Relaxed crystal structures

K2Ca2Si2O7 (P-31m), relaxed in r2SCAN:
{"group": "P-31m", "cell": {"a": 5.41, "c": 6.893}, "sites": [["K", "2c", "1/3", "2/3", 0], ["Ca", "2d", "1/3", "2/3", 0.5], ["Si", "2e", 0, 0, 0.2426], ["O", "1a", 0, 0, 0], ["O", "6k", 0.2915, 0, 0.3027]]}

K2Ca2Si2O7 (P63/mmc), relaxed in r2SCAN:
{"group": "P6_3/mmc", "cell": {"a": 5.678, "c": 14.286}, "sites": [["K", "4f", "1/3", "2/3", 0.0829], ["Ca", "2a", 0, 0, 0], ["Ca", "2b", 0, 0, 0.25], ["Si", "4f", "2/3", "1/3", 0.1375], ["O", "2d", "2/3", "1/3", 0.25], ["O", "12k", 0.348, 0.174, 0.1085]]}

Ca3MnO4 (C2/m), relaxed in r2SCAN:
{"group": "C2/m", "cell": {"a": 10.989, "b": 3.326, "c": 5.764, "beta": 99.86}, "sites": [["Ca", "2a", 0, 0, 0], ["Ca", "4i", 0.2488, 0, 0.7456], ["Mn", "2d", 0, 0.5, 0.5], ["O", "4i", 0.1193, 0, 0.381], ["O", "4i", 0.3754, 0, 0.1315]]}

Ca3MnO4 (R-3m), relaxed in r2SCAN:
{"group": "R-3m", "cell": {"a": 3.331, "c": 32.345}, "sites": [["Mn", "3a", 0, 0, 0], ["Ca", "3b", 0, 0, 0.5], ["Ca", "6c", 0, 0, 0.2531], ["O", "6c", 0, 0, 0.1235], ["O", "6c", 0, 0, 0.3711]]}

CaNiSi2O6 (C2/c), relaxed in r2SCAN:
{"group": "C2/c", "cell": {"a": 9.753, "b": 8.878, "c": 5.234, "beta": 105.94}, "sites": [["Ca", "4e", 0, 0.2029, 0.25], ["Ni", "4e", 0, 0.5908, 0.25], ["Si", "8f", 0.2129, 0.0931, 0.7727], ["O", "8f", 0.1158, 0.4135, 0.1423], ["O", "8f", 0.1399, 0.2516, 0.6806], ["O", "8f", 0.1484, 0.0187, 0.0073]]}

Ca2Mg(BO3)2 (C2/m), relaxed in r2SCAN:
{"group": "C2/m", "cell": {"a": 8.684, "b": 5.056, "c": 5.887, "beta": 118.44}, "sites": [["Ca", "4i", 0.2046, 0, 0.6808], ["Mg", "2a", 0, 0, 0], ["B", "4i", 0.4467, 0, 0.24], ["O", "4i", 0.2696, 0, 0.1384], ["O", "8j", 0.0401, 0.2663, 0.2872]]}

SrCa3O4 (C2/m), relaxed in r2SCAN:
{"group": "C2/m", "cell": {"a": 11.467, "b": 3.453, "c": 6.002, "beta": 100.07}, "sites": [["Ca", "2a", 0, 0, 0], ["Ca", "4i", 0.2512, 0, 0.7542], ["Sr", "2d", 0, 0.5, 0.5], ["O", "4i", 0.1314, 0, 0.3667], ["O", "4i", 0.3741, 0, 0.1153]]}

K2Ca2Si2O7 (C2/m), relaxed in r2SCAN:
{"group": "C2/m", "cell": {"a": 9.677, "b": 5.654, "c": 13.85, "beta": 91.85}, "sites": [["K", "4i", 0.312, 0, 0.3919], ["K", "4i", 0.3211, 0, 0.098], ["Ca", "2a", 0, 0, 0], ["Ca", "2c", 0, 0, 0.5], ["Ca", "4i", 0.0184, 0, 0.7556], ["Si", "4i", 0.3385, 0, 0.8577], ["Si", "4i", 0.3483, 0, 0.6384], ["O", "4i", 0.2018, 0, 0.9214], ["O", "4i", 0.2186, 0, 0.5636], ["O", "4i", 0.2677, 0, 0.7454], ["O", "8j", 0.0568, 0.2625, 0.3654], ["O", "8j", 0.0689, 0.2625, 0.1282]]}
